Relaxed surfaces of Y4GaN3 (P63/mmc)

Miller indices refer to the conventional cell with roughly a = 3.5 Å, c = 26.3 Å. A slab's termination, or an adsorbate's site, needn't be the most stable one. Unless it was free, the lattice is the bulk crystal's, which may come from another functional.

A (0001) slab (2 Ga, 6 N and 8 Y atoms), relaxed in RPBE with the first 11 atoms held:
16
Lattice="3.5147 0 0 -1.7574 3.0438 0 0 0 39.3846" pbc="T T F"
N 0 2.029 11.378
Y 1.757 1.015 12.895
N 0 0 14.284
Y 0 2.029 15.674
N 1.757 1.015 17.191
Y 0 0 18.466
Ga 0 2.029 20.919
Y 0 0 23.372
N 1.757 1.015 24.647
Y 0 2.029 26.164
N 0 0 27.553
Ga 1.757 1.015 7.697
Y 0 0 10.103
Y 1.757 1.015 28.936
N 0 2.029 30.477
Y 0 0 31.72

A (0001) slab with H added as an adsorbate (6 Ga, 1 H, 18 N and 24 Y atoms), relaxed in RPBE with the first 39 atoms held:
49
Lattice="0 6.0877 0 -5.2721 3.0438 0 0 0 39.3846" pbc="T T F"
Ga -1.757 1.015 6.447
Ga -3.515 4.058 6.447
Ga 0 4.058 6.447
Y 0 0 8.853
Y -1.757 3.044 8.853
Y -3.515 6.088 8.853
N -3.515 2.029 10.128
N 0 2.029 10.128
N -1.757 5.073 10.128
Y -1.757 1.015 11.645
Y -3.515 4.058 11.645
Y 0 4.058 11.645
N 0 0 13.034
N -1.757 3.044 13.034
N -3.515 6.088 13.034
Y -3.515 2.029 14.424
Y 0 2.029 14.424
Y -1.757 5.073 14.424
N -1.757 1.015 15.941
N -3.515 4.058 15.941
N 0 4.058 15.941
Y 0 0 17.216
Y -1.757 3.044 17.216
Y -3.515 6.088 17.216
Ga -3.515 2.029 19.669
Ga 0 2.029 19.669
Ga -1.757 5.073 19.669
Y 0 0 22.122
Y -1.757 3.044 22.122
Y -3.515 6.088 22.122
N -1.757 1.015 23.397
N -3.515 4.058 23.397
N 0 4.058 23.397
Y -3.515 2.029 24.914
Y 0 2.029 24.914
Y -1.757 5.073 24.914
N 0 0 26.303
N -1.757 3.044 26.303
N -3.515 6.088 26.303
Y -1.757 1.015 27.684
Y -3.515 4.058 27.684
Y 0 4.058 27.681
N 0 2.044 29.226
N -1.745 5.066 29.226
N -3.527 8.11 29.226
Y -1.729 3.06 30.464
Y -3.544 6.104 30.464
Y 0 6.054 30.464
H 0 4.058 31.479

A (0001) slab with H added as an adsorbate (6 Ga, 1 H, 18 N and 24 Y atoms), relaxed in RPBE with the first 39 atoms held:
49
Lattice="0 6.0877 0 -5.2721 3.0438 0 0 0 39.3846" pbc="T T F"
Ga -1.757 1.015 6.447
Ga -3.515 4.058 6.447
Ga 0 4.058 6.447
Y 0 0 8.853
Y -1.757 3.044 8.853
Y -3.515 6.088 8.853
N -3.515 2.029 10.128
N 0 2.029 10.128
N -1.757 5.073 10.128
Y -1.757 1.015 11.645
Y -3.515 4.058 11.645
Y 0 4.058 11.645
N 0 0 13.034
N -1.757 3.044 13.034
N -3.515 6.088 13.034
Y -3.515 2.029 14.424
Y 0 2.029 14.424
Y -1.757 5.073 14.424
N -1.757 1.015 15.941
N -3.515 4.058 15.941
N 0 4.058 15.941
Y 0 0 17.216
Y -1.757 3.044 17.216
Y -3.515 6.088 17.216
Ga -3.515 2.029 19.669
Ga 0 2.029 19.669
Ga -1.757 5.073 19.669
Y 0 0 22.122
Y -1.757 3.044 22.122
Y -3.515 6.088 22.122
N -1.757 1.015 23.397
N -3.515 4.058 23.397
N 0 4.058 23.397
Y -3.515 2.029 24.914
Y 0 2.029 24.914
Y -1.757 5.073 24.914
N 0 0 26.303
N -1.757 3.044 26.303
N -3.515 6.088 26.303
Y -1.754 1.013 27.691
Y -3.515 4.063 27.691
Y -0.004 4.056 27.691
N -3.515 2.029 29.131
N 0 2.03 29.259
N -1.758 5.073 29.259
Y -5.209 3.007 30.491
Y -1.824 3.007 30.492
Y -3.517 6.164 30.492
H -3.516 2.03 31.733

A (0001) slab with OH added as an adsorbate (6 Ga, 1 H, 18 N, 1 O and 24 Y atoms), relaxed in RPBE with the first 39 atoms held:
50
Lattice="0 6.0877 0 -5.2721 3.0438 0 0 0 39.3846" pbc="T T F"
Ga -1.757 1.015 6.447
Ga -3.515 4.058 6.447
Ga 0 4.058 6.447
Y 0 0 8.853
Y -1.757 3.044 8.853
Y -3.515 6.088 8.853
N -3.515 2.029 10.128
N 0 2.029 10.128
N -1.757 5.073 10.128
Y -1.757 1.015 11.645
Y -3.515 4.058 11.645
Y 0 4.058 11.645
N 0 0 13.034
N -1.757 3.044 13.034
N -3.515 6.088 13.034
Y -3.515 2.029 14.424
Y 0 2.029 14.424
Y -1.757 5.073 14.424
N -1.757 1.015 15.941
N -3.515 4.058 15.941
N 0 4.058 15.941
Y 0 0 17.216
Y -1.757 3.044 17.216
Y -3.515 6.088 17.216
Ga -3.515 2.029 19.669
Ga 0 2.029 19.669
Ga -1.757 5.073 19.669
Y 0 0 22.122
Y -1.757 3.044 22.122
Y -3.515 6.088 22.122
N -1.757 1.015 23.397
N -3.515 4.058 23.397
N 0 4.058 23.397
Y -3.515 2.029 24.914
Y 0 2.029 24.914
Y -1.757 5.073 24.914
N 0 0 26.303
N -1.757 3.044 26.303
N -3.515 6.088 26.303
Y -1.757 1.015 27.683
Y -3.515 4.058 27.683
Y 0 4.058 27.675
N 0 2.067 29.233
N -1.725 5.054 29.233
N -3.548 8.098 29.232
Y -1.72 3.065 30.471
Y -0.001 6.045 30.471
Y -3.552 6.109 30.47
O 0 4.058 31.767
H 0 4.058 32.735

A (0001) slab with OH added as an adsorbate (6 Ga, 1 H, 18 N, 1 O and 24 Y atoms), relaxed in RPBE with the first 39 atoms held:
50
Lattice="0 6.0877 0 -5.2721 3.0438 0 0 0 39.3846" pbc="T T F"
Ga -1.757 1.015 6.447
Ga -3.515 4.058 6.447
Ga 0 4.058 6.447
Y 0 0 8.853
Y -1.757 3.044 8.853
Y -3.515 6.088 8.853
N -3.515 2.029 10.128
N 0 2.029 10.128
N -1.757 5.073 10.128
Y -1.757 1.015 11.645
Y -3.515 4.058 11.645
Y 0 4.058 11.645
N 0 0 13.034
N -1.757 3.044 13.034
N -3.515 6.088 13.034
Y -3.515 2.029 14.424
Y 0 2.029 14.424
Y -1.757 5.073 14.424
N -1.757 1.015 15.941
N -3.515 4.058 15.941
N 0 4.058 15.941
Y 0 0 17.216
Y -1.757 3.044 17.216
Y -3.515 6.088 17.216
Ga -3.515 2.029 19.669
Ga 0 2.029 19.669
Ga -1.757 5.073 19.669
Y 0 0 22.122
Y -1.757 3.044 22.122
Y -3.515 6.088 22.122
N -1.757 1.015 23.397
N -3.515 4.058 23.397
N 0 4.058 23.397
Y -3.515 2.029 24.914
Y 0 2.029 24.914
Y -1.757 5.073 24.914
N 0 0 26.303
N -1.757 3.044 26.303
N -3.515 6.088 26.303
Y -1.751 1.012 27.691
Y -3.515 4.066 27.691
Y -0.006 4.055 27.691
N -3.514 2.03 29.153
N 0 2.031 29.253
N -1.757 5.074 29.253
Y -5.218 3.014 30.48
Y -1.811 3.014 30.48
Y -3.514 6.151 30.48
O -3.516 2.031 31.862
H -3.516 2.032 32.832

A (0001) slab with N added as an adsorbate (6 Ga, 19 N and 24 Y atoms), relaxed in RPBE with the first 39 atoms held:
49
Lattice="0 6.0877 0 -5.2721 3.0438 0 0 0 39.3846" pbc="T T F"
Ga -1.757 1.015 6.447
Ga -3.515 4.058 6.447
Ga 0 4.058 6.447
Y 0 0 8.853
Y -1.757 3.044 8.853
Y -3.515 6.088 8.853
N -3.515 2.029 10.128
N 0 2.029 10.128
N -1.757 5.073 10.128
Y -1.757 1.015 11.645
Y -3.515 4.058 11.645
Y 0 4.058 11.645
N 0 0 13.034
N -1.757 3.044 13.034
N -3.515 6.088 13.034
Y -3.515 2.029 14.424
Y 0 2.029 14.424
Y -1.757 5.073 14.424
N -1.757 1.015 15.941
N -3.515 4.058 15.941
N 0 4.058 15.941
Y 0 0 17.216
Y -1.757 3.044 17.216
Y -3.515 6.088 17.216
Ga -3.515 2.029 19.669
Ga 0 2.029 19.669
Ga -1.757 5.073 19.669
Y 0 0 22.122
Y -1.757 3.044 22.122
Y -3.515 6.088 22.122
N -1.757 1.015 23.397
N -3.515 4.058 23.397
N 0 4.058 23.397
Y -3.515 2.029 24.914
Y 0 2.029 24.914
Y -1.757 5.073 24.914
N 0 0 26.303
N -1.757 3.044 26.303
N -3.515 6.088 26.303
Y -1.757 1.015 27.73
Y -3.515 4.059 27.73
Y 0 4.058 27.658
N 0 2.061 29.179
N -1.731 5.056 29.181
N -3.542 8.1 29.181
Y -1.628 3.117 30.517
Y 0 5.939 30.519
Y -3.644 6.161 30.517
N 0 4.057 31.578

A (10-19) slab (10 Ga, 30 N and 40 Y atoms), relaxed in r2SCAN with the first 29 atoms held:
80
Lattice="3.4836 0 0 1.7418 37.7138 0 0 0 25.6162" pbc="T T F"
Y 3.484 28.317 10.943
Ga 3.484 5.989 10.965
N 3.484 0.546 11.115
Y 3.484 17.28 11.086
Y 1.742 35.775 11.435
N 1.742 19.041 11.464
Y 3.484 20.651 11.685
N 1.742 33.37 11.838
Y 1.742 8.375 11.99
N 3.484 9.985 12.212
Y 1.742 30.964 12.24
Y 1.742 11.746 12.589
N 1.742 28.479 12.56
Y 1.742 0.708 12.732
Ga 1.742 23.036 12.71
N 3.484 13.427 12.885
Y 1.742 26.145 13.037
Ga 1.742 3.817 13.059
Y 1.742 15.108 13.18
N 3.484 36.088 13.209
Y 3.484 33.603 13.529
N 3.484 16.869 13.557
Y 1.742 18.479 13.779
N 3.484 31.198 13.931
Y 3.484 6.203 14.084
N 1.742 7.813 14.305
Y 3.484 28.792 14.334
Y 3.484 9.574 14.683
N 3.484 26.307 14.654
Y 1.742 12.867 7.834
N 1.742 37.312 7.941
N 3.484 14.303 8.127
Y 1.742 35.241 8.19
Y 1.742 16.087 8.494
Y 1.742 4.848 8.561
N 1.742 32.744 8.67
N 3.484 17.726 8.788
Y 1.742 30.674 8.787
Y 1.742 0.334 9.02
Ga 1.742 7.835 9.118
Y 1.742 19.366 9.08
N 1.742 2.882 9.307
N 3.484 21.116 9.372
Y 1.742 22.66 9.482
N 3.484 35.426 9.739
Ga 1.742 25.854 9.799
Y 3.484 10.5 9.868
N 1.742 12.137 10.04
Y 3.484 33.124 10.123
N 3.484 30.562 10.342
Y 3.484 13.903 10.523
Y 3.484 2.818 10.66
N 1.742 15.59 10.758
Ga 3.484 24.44 11.206
Ga 3.484 2.423 14.622
Y 1.742 36.267 14.868
N 1.742 11.27 15.013
Y 3.484 23.857 15.013
Y 3.484 12.962 15.246
Ga 3.484 20.652 15.19
N 1.742 33.955 15.449
Y 1.742 31.43 15.573
N 1.742 14.726 15.736
Y 3.484 16.377 15.902
Ga 1.742 0.992 15.968
N 1.742 29.063 16.119
Y 1.742 4.21 16.314
N 3.484 5.751 16.425
N 1.742 24.094 16.409
Y 1.742 26.416 16.354
Y 1.742 7.497 16.695
Ga 1.742 19.011 16.704
N 3.484 9.143 16.983
Y 3.484 33.815 16.996
N 3.484 31.662 17.111
Y 1.742 10.776 17.275
Y 1.742 22.144 17.365
N 3.484 12.566 17.644
Y 3.484 29.494 17.592
Y 1.742 13.998 17.934

A (10-17) slab (10 Ga, 30 N and 40 Y atoms), relaxed in r2SCAN with the first 26 atoms held:
80
Lattice="3.4836 0 0 1.7418 33.6315 0 0 0 26.8441" pbc="T T F"
N 3.484 26.975 11.324
N 3.484 17.474 11.411
Y 1.742 19.099 11.43
Y 1.742 32.179 11.647
Y 3.484 24.718 12.088
Ga 3.484 21.593 12.15
N 1.742 29.843 12.346
Ga 1.742 4.461 12.542
Y 1.742 1.336 12.604
Y 1.742 27.506 13.045
Y 3.484 6.955 13.262
N 1.742 8.58 13.281
Y 3.484 10.375 13.436
N 3.484 32.711 13.368
N 1.742 12.08 13.52
Y 3.484 13.785 13.603
N 1.742 25.081 13.672
N 1.742 15.579 13.759
Y 3.484 17.204 13.778
Y 3.484 30.285 13.995
Y 1.742 22.824 14.436
Ga 1.742 19.698 14.498
N 3.484 27.948 14.694
Ga 3.484 2.567 14.89
Y 1.742 33.073 14.952
Y 3.484 25.612 15.393
Y 1.742 4.93 7.918
N 1.742 33.277 8.008
Ga 1.742 8.033 8.066
Y 1.742 31.241 8.504
Y 3.484 10.81 8.567
N 1.742 12.356 8.701
Y 3.484 14.134 8.842
N 1.742 3.083 8.92
Y 1.742 0.5 8.974
N 1.742 15.842 8.952
Y 3.484 17.483 9.024
Y 3.484 20.868 9.048
N 1.742 19.293 9.126
N 1.742 28.799 9.287
Y 1.742 26.73 9.755
Ga 3.484 6.552 9.852
N 3.484 31.638 10.007
Ga 1.742 23.146 10.1
Y 3.484 3.187 10.285
Y 3.484 29.362 10.664
Y 1.742 8.862 10.919
N 3.484 10.498 10.904
Y 1.742 12.246 11.106
N 3.484 0.999 11.158
N 3.484 13.974 11.159
Y 1.742 15.655 11.311
Y 1.742 5.036 15.569
N 3.484 6.715 15.653
Y 1.742 8.504 15.736
N 1.742 30.843 15.823
N 3.484 10.196 15.888
Y 1.742 11.92 15.939
N 3.484 13.675 16.146
Y 1.742 15.312 16.132
N 3.484 23.217 16.148
Y 1.742 28.423 16.308
Y 3.484 20.817 16.748
Ga 1.742 0.883 17.081
Ga 3.484 17.664 17.221
N 1.742 26.13 17.159
Y 3.484 31.045 17.336
Y 1.742 23.523 17.735
N 3.484 28.866 17.793
N 1.742 4.845 17.89
Y 3.484 3.275 17.973
Y 3.484 6.666 18.003
N 1.742 8.32 18.091
N 1.742 21.222 18.108
Y 3.484 10.027 18.204
N 1.742 11.818 18.344
Y 3.484 13.364 18.48
Y 3.484 26.783 18.539
Ga 1.742 16.205 18.985
Y 1.742 19.366 19.247

A (10-18) slab (10 Ga, 30 N and 40 Y atoms), relaxed in r2SCAN with the first 28 atoms held:
80
Lattice="3.4836 0 0 0 35.6034 0 0 0 26.3896" pbc="T T F"
Y 0 9.971 11.295
N 1.742 11.666 11.49
N 1.742 29.468 11.49
Y 0 13.362 11.686
N 1.742 15.142 11.96
Y 1.742 27.091 12.034
Y 0 16.763 12.086
Y 0 34.564 12.086
Ga 0 2.084 12.23
N 1.742 24.629 12.5
N 0 32.262 12.699
Ga 1.742 19.204 12.969
Y 1.742 4.525 13.113
Y 1.742 22.327 13.113
N 0 6.145 13.239
Y 0 29.801 13.165
Y 1.742 7.926 13.513
N 0 9.621 13.708
N 0 27.423 13.708
Y 1.742 11.317 13.904
N 0 13.097 14.178
Y 1.742 14.718 14.304
Y 0 25.046 14.252
Y 1.742 32.519 14.304
Ga 1.742 0.039 14.448
N 0 22.584 14.718
N 1.742 30.217 14.917
Ga 0 17.159 15.187
Y 0 2.746 7.461
Ga 0 5.91 7.984
N 1.742 28.471 8.441
N 0 0.839 8.472
Y 1.742 8.67 8.673
Y 1.742 26.486 8.711
N 0 10.209 8.907
Y 0 33.912 8.889
Y 1.742 11.974 9.157
N 0 13.663 9.369
Y 0 29.347 9.466
N 0 31.806 9.471
Ga 1.742 4.324 9.588
Y 1.742 15.31 9.552
N 0 17.083 9.737
Y 1.742 1.11 9.848
Y 1.742 18.632 9.771
Ga 1.742 21.846 9.868
N 0 26.424 10.22
N 1.742 34.35 10.379
Y 0 6.584 10.894
Y 0 24.288 10.931
Y 1.742 31.805 10.903
N 1.742 8.213 10.979
Ga 0 20.535 11.341
Y 0 2.449 15.278
Y 0 20.276 15.342
Y 1.742 27.754 15.416
N 1.742 4.111 15.468
Y 0 5.887 15.665
N 1.742 7.58 15.936
N 1.742 25.437 16.029
Y 0 9.282 16.089
Y 1.742 23.062 16.418
N 1.742 11.068 16.477
Y 0 30.305 16.511
Ga 0 33.809 16.526
Y 0 12.716 16.553
N 0 28.144 16.867
N 1.742 20.65 17.013
Ga 1.742 15.412 17.153
Y 0 25.752 17.485
Y 1.742 0.517 17.561
N 0 2.091 17.573
Y 1.742 18.38 17.675
Y 1.742 3.885 17.806
N 0 23.405 17.904
N 0 5.539 18.01
Y 1.742 7.192 18.22
N 0 8.997 18.499
Y 0 21.355 18.591
Y 1.742 10.449 18.717

A (10-16) slab (10 Ga, 30 N and 40 Y atoms), relaxed in r2SCAN with the first 30 atoms held:
80
Lattice="3.4836 0 0 0 31.8239 0 0 0 27.4137" pbc="T T F"
N 0 23.74 11.926
Y 1.742 28.954 11.864
Ga 0 3.094 12.32
Y 1.742 15.893 12.613
Y 0 31.805 12.613
N 0 10.764 12.733
Y 1.742 12.471 12.691
N 0 14.271 12.714
N 1.742 26.676 12.733
N 0 7.257 12.753
Y 1.742 9.057 12.776
Y 1.742 5.635 12.854
Y 0 21.547 12.854
Ga 0 18.434 13.147
N 0 29.611 13.541
Y 1.742 24.397 13.603
Y 0 27.238 14.345
N 1.742 22.024 14.407
Ga 1.742 1.378 14.801
Y 0 14.177 15.094
Y 1.742 30.089 15.094
N 1.742 5.541 15.234
N 1.742 9.048 15.215
Y 0 10.755 15.172
N 1.742 12.555 15.195
N 0 24.96 15.215
Y 0 3.919 15.335
Y 0 7.342 15.257
Y 1.742 19.831 15.335
Ga 1.742 16.718 15.628
Y 1.742 19.237 7.584
N 0 17.683 7.814
Y 0 3.38 7.851
Y 1.742 9.239 7.885
N 0 10.71 7.892
Y 1.742 12.545 7.917
N 0 14.207 7.899
Y 1.742 15.882 7.863
Y 0 24.749 7.973
N 1.742 29.984 8.187
Ga 0 21.606 8.445
Y 1.742 27.981 8.678
N 0 1.556 8.842
Y 0 30.874 9.077
N 1.742 25.283 9.299
Ga 1.742 4.812 9.916
Y 1.742 1.697 10.213
N 1.742 8.977 10.183
N 1.742 12.49 10.23
N 1.742 16.007 10.201
Y 0 17.691 10.154
Y 0 10.778 10.321
Y 0 14.206 10.265
N 0 28.262 10.261
Y 0 7.335 10.357
Y 1.742 23.219 10.446
Ga 1.742 20.247 10.464
Y 0 26.103 11.132
N 1.742 31.395 11.205
Y 0 22.723 16.062
N 1.742 27.949 16.06
Ga 0 0.322 16.582
Y 1.742 25.635 16.762
N 0 20.502 16.888
Y 1.742 5.711 17.643
N 0 7.361 17.59
Y 1.742 9.058 17.568
N 0 10.823 17.553
Y 1.742 12.38 17.572
N 0 3.934 17.721
Y 0 28.327 17.664
N 1.742 23.455 17.846
Y 1.742 2.407 17.91
Ga 0 15.063 17.866
Y 0 18.067 18.179
N 0 26.189 18.219
Ga 1.742 31.005 18.194
Y 1.742 20.949 18.458
N 1.742 18.952 19.035
Y 0 24.244 19.138

A (10-17) slab (10 Ga, 30 N and 40 Y atoms), relaxed in r2SCAN with the first 29 atoms held:
80
Lattice="3.4836 0 0 1.7418 33.6315 0 0 0 26.5987" pbc="T T F"
Y 1.742 11.458 11.389
Ga 1.742 8.332 11.451
N 3.484 16.582 11.647
Ga 1.742 24.832 11.842
Y 1.742 21.707 11.905
Y 3.484 14.246 12.346
Y 3.484 27.326 12.563
N 1.742 28.951 12.582
N 1.742 19.45 12.669
Y 3.484 30.746 12.737
N 1.742 32.451 12.821
Y 1.742 0.524 12.904
N 3.484 11.82 12.973
N 3.484 2.319 13.06
Y 1.742 3.944 13.079
Y 1.742 17.024 13.296
Y 3.484 9.563 13.737
Ga 3.484 6.438 13.799
N 1.742 14.688 13.995
Ga 3.484 22.938 14.19
Y 3.484 19.812 14.253
Y 1.742 12.351 14.694
Y 1.742 25.432 14.911
N 3.484 27.057 14.93
N 3.484 17.556 15.016
Y 1.742 28.851 15.085
N 3.484 30.556 15.169
N 1.742 9.926 15.321
Y 1.742 32.261 15.252
Y 3.484 17.592 7.787
Y 3.484 31.3 7.888
N 1.742 32.754 7.992
Y 1.742 0.952 8.154
N 3.484 2.605 8.254
N 1.742 22.862 8.281
Y 1.742 4.275 8.35
Y 1.742 7.646 8.373
N 3.484 6.072 8.458
N 3.484 15.571 8.566
Y 1.742 20.83 8.715
Y 3.484 13.413 9.019
N 1.742 18.28 9.121
Y 3.484 23.684 9.198
Ga 3.484 10.016 9.271
Ga 3.484 26.671 9.717
Y 1.742 16.045 10.058
Y 1.742 29.215 10.205
N 3.484 30.863 10.159
N 3.484 21.164 10.312
Y 1.742 32.646 10.425
N 1.742 0.718 10.46
N 1.742 13.669 10.541
Y 3.484 2.423 10.62
N 1.742 4.199 10.695
Y 3.484 5.878 10.78
Y 3.484 18.891 10.986
N 1.742 0.39 15.446
Y 3.484 2.018 15.421
Y 3.484 15.168 15.616
Ga 1.742 21.721 15.846
Y 1.742 7.64 16.04
N 3.484 12.948 16.344
Ga 1.742 4.288 16.544
Y 1.742 18.091 16.555
Y 3.484 10.233 17.328
Y 3.484 23.715 17.337
N 1.742 25.262 17.272
Y 3.484 27.042 17.342
N 3.484 7.724 17.401
N 1.742 28.696 17.416
N 1.742 15.883 17.492
Ga 3.484 20.56 17.487
Y 3.484 30.394 17.517
N 1.742 32.165 17.649
Y 1.742 0.082 17.782
Y 1.742 13.068 17.952
Ga 3.484 2.812 18.289
N 1.742 11.055 18.32
Y 3.484 5.909 18.441
Y 3.484 16.131 18.826

A (10-16) slab (10 Ga, 30 N and 40 Y atoms), relaxed in r2SCAN with the first 32 atoms held:
80
Lattice="3.4836 0 0 0 31.8239 0 0 0 27.3128" pbc="T T F"
Y 1.742 24.397 11.414
N 0 29.611 11.352
N 1.742 22.024 12.219
Y 0 27.238 12.157
Ga 1.742 1.378 12.613
Y 0 14.177 12.905
Y 1.742 30.089 12.905
N 1.742 5.541 13.046
N 1.742 9.048 13.026
Y 0 10.755 12.984
N 1.742 12.555 13.006
N 0 24.96 13.026
Y 0 3.919 13.147
Y 0 7.342 13.069
Y 1.742 19.831 13.147
Ga 1.742 16.718 13.44
N 1.742 27.895 13.834
Y 0 22.681 13.896
Y 1.742 25.522 14.638
N 0 20.309 14.7
Ga 0 31.486 15.094
Y 1.742 12.461 15.387
Y 0 28.373 15.387
N 0 3.825 15.527
N 0 7.332 15.508
Y 1.742 9.039 15.465
N 0 10.84 15.488
N 1.742 23.244 15.508
Y 1.742 2.203 15.628
Y 1.742 5.626 15.55
Y 0 18.115 15.628
Ga 0 15.002 15.921
Y 1.742 1.561 7.946
Ga 1.742 4.667 7.867
Y 0 17.505 7.868
Y 0 14.138 8.145
N 1.742 15.956 8.1
Y 0 7.437 8.174
N 1.742 8.989 8.2
Y 0 10.775 8.202
N 1.742 12.484 8.191
Y 1.742 23.005 8.261
N 0 28.239 8.441
Ga 1.742 19.869 8.751
Y 0 26.255 8.955
N 1.742 31.647 9.11
Y 1.742 29.132 9.37
N 0 23.547 9.575
Ga 0 3.318 9.715
Y 1.742 15.965 10.438
Y 0 0.001 10.462
N 0 7.291 10.532
N 0 10.779 10.524
Y 1.742 12.477 10.548
N 0 14.285 10.49
N 1.742 26.533 10.544
Y 1.742 9.052 10.601
Y 1.742 5.663 10.67
Y 0 21.502 10.744
Ga 0 18.523 10.754
Y 1.742 21.003 16.352
N 0 26.233 16.396
Y 0 23.902 17.054
N 1.742 18.785 17.183
Ga 1.742 29.985 17.383
N 1.742 9.089 17.846
N 1.742 2.156 17.946
Y 0 3.962 17.933
N 1.742 5.611 17.882
Y 0 7.331 17.86
Y 0 10.656 17.866
Y 1.742 26.602 17.892
Y 0 0.583 18.129
N 0 21.741 18.15
Ga 1.742 13.339 18.162
Y 1.742 16.347 18.471
N 1.742 24.486 18.509
Y 0 19.23 18.749
N 0 17.233 19.327
Y 1.742 22.531 19.436

A (10-18) slab (10 Ga, 30 N and 40 Y atoms), relaxed in r2SCAN with the first 31 atoms held:
80
Lattice="3.4836 0 0 0 35.6034 0 0 0 26.1196" pbc="T T F"
N 1.742 17.198 11.077
N 1.742 34.999 11.077
Y 0 1.092 11.272
N 1.742 2.872 11.546
Y 1.742 14.82 11.62
Y 0 4.492 11.672
Y 0 22.294 11.672
Ga 0 25.417 11.816
N 1.742 12.358 12.086
N 0 19.992 12.285
Ga 1.742 6.933 12.555
Y 1.742 10.056 12.699
Y 1.742 27.858 12.699
Y 0 17.53 12.751
N 0 29.478 12.825
Y 1.742 31.258 13.099
N 0 15.152 13.294
N 0 32.954 13.294
Y 1.742 34.65 13.49
N 0 0.827 13.764
Y 0 12.775 13.838
Y 1.742 2.447 13.89
Y 1.742 20.249 13.89
Ga 1.742 23.372 14.034
N 0 10.313 14.304
N 1.742 17.947 14.503
Ga 0 4.888 14.773
Y 0 8.011 14.917
Y 0 25.813 14.917
Y 1.742 15.485 14.969
N 1.742 27.433 15.043
N 1.742 16.12 8.022
N 0 23.586 8.044
Y 1.742 14.167 8.307
Y 1.742 32.102 8.299
Y 0 21.492 8.497
N 0 33.549 8.499
Y 1.742 35.351 8.765
N 0 1.393 8.954
Y 1.742 24.328 9.023
Y 1.742 3.057 9.145
Y 0 17.024 9.072
N 0 19.324 9.123
N 0 4.813 9.321
Y 1.742 6.367 9.358
Ga 1.742 9.565 9.454
N 0 14.134 9.84
Ga 1.742 27.292 9.85
N 1.742 21.959 10.103
Y 0 12.017 10.528
Y 1.742 19.493 10.51
Y 0 29.869 10.462
N 1.742 31.525 10.539
Ga 0 8.255 10.939
Y 0 33.291 10.92
Y 0 29.225 15.241
N 1.742 30.926 15.518
N 1.742 13.13 15.58
Ga 0 22.068 15.645
Y 0 32.622 15.669
Y 1.742 10.727 15.974
Y 0 0.449 16.127
Y 0 18.317 16.102
N 1.742 34.405 16.057
N 1.742 8.322 16.57
Ga 1.742 3.105 16.749
N 0 15.981 16.805
Ga 1.742 20.754 17.12
Y 1.742 6.06 17.228
Y 0 13.228 17.214
Y 1.742 23.956 17.238
N 0 25.496 17.265
Y 1.742 27.27 17.42
N 0 10.993 17.468
N 0 28.919 17.603
Y 1.742 30.552 17.8
N 0 32.364 18.083
Y 0 8.978 18.177
Y 1.742 16.131 18.202
Y 1.742 33.803 18.296

A (1 0 -1 11) slab (12 Ga, 36 N and 48 Y atoms), relaxed in r2SCAN with the first 35 atoms held:
96
Lattice="3.4836 0 0 1.7418 42.2657 0 0 0 26.514" pbc="T T F"
Y 3.484 5.535 11.408
Y 1.742 14.486 11.391
Y 1.742 40.098 11.387
N 1.742 37.729 11.63
Ga 1.742 22.422 11.709
Y 1.742 35.224 11.702
N 1.742 7.115 11.788
N 3.484 16.201 11.941
N 1.742 32.791 11.865
Ga 3.484 0.894 12.02
Y 1.742 30.357 12.027
N 1.742 27.853 12.099
Y 3.484 8.83 12.338
Y 1.742 17.781 12.321
Y 1.742 25.483 12.343
N 1.742 10.473 12.799
Y 1.742 3.166 13.277
Y 3.484 12.117 13.259
Y 3.484 37.73 13.255
N 3.484 35.36 13.498
Ga 3.484 20.053 13.577
Y 3.484 32.855 13.57
N 3.484 4.746 13.656
N 3.484 30.422 13.733
N 1.742 13.832 13.81
Y 3.484 27.989 13.895
Ga 3.484 40.791 13.889
N 3.484 25.484 13.968
Y 1.742 6.461 14.207
Y 3.484 15.412 14.189
Y 3.484 23.114 14.211
N 3.484 8.105 14.667
Y 3.484 0.797 15.145
Y 1.742 9.749 15.127
Y 1.742 35.361 15.123
Y 3.484 2.188 7.365
Y 3.484 10.412 7.715
N 3.484 0.146 8.088
Y 1.742 39.887 8.099
N 1.742 11.805 8.151
N 1.742 37.575 8.332
Ga 3.484 5.284 8.447
Y 1.742 35.098 8.376
N 3.484 21.367 8.517
Y 1.742 22.59 8.513
Y 1.742 30.54 8.552
N 1.742 32.7 8.611
Y 3.484 13.556 8.693
Ga 1.742 26.2 8.786
N 1.742 15.134 9.157
Y 1.742 0.246 9.494
Y 1.742 7.836 9.51
Y 3.484 16.79 9.591
N 3.484 40.073 9.617
Ga 1.742 3.467 9.728
N 3.484 9.461 9.825
Y 3.484 37.591 9.787
Ga 3.484 24.74 9.938
N 3.484 35.174 9.862
N 3.484 30.28 10.056
Y 3.484 32.78 10.134
N 1.742 18.368 10.157
Y 3.484 20.075 10.212
Y 1.742 11.17 10.496
Y 3.484 27.922 10.466
N 3.484 12.837 10.9
Ga 1.742 39.137 15.343
Y 1.742 30.437 15.459
N 1.742 32.991 15.546
N 1.742 2.41 15.567
N 1.742 28.049 15.74
N 3.484 11.488 15.765
Y 1.742 25.628 15.818
Y 3.484 4.122 16.02
Ga 1.742 17.439 15.955
N 1.742 23.151 16.013
Y 1.742 13.108 16.091
Y 1.742 20.702 16.102
Ga 3.484 37.565 16.518
N 1.742 5.777 16.628
Y 3.484 7.445 16.984
N 3.484 30.523 16.978
Y 3.484 32.669 17.058
Y 3.484 40.817 17.122
Ga 3.484 15.629 17.164
Y 3.484 28.12 17.224
N 3.484 25.65 17.265
N 3.484 0.089 17.405
N 1.742 9.206 17.426
N 3.484 20.806 17.509
Y 3.484 23.33 17.513
Y 1.742 1.775 17.821
Y 3.484 10.573 17.891
N 3.484 3.439 18.319
Y 3.484 18.783 18.265
Y 1.742 4.891 18.773
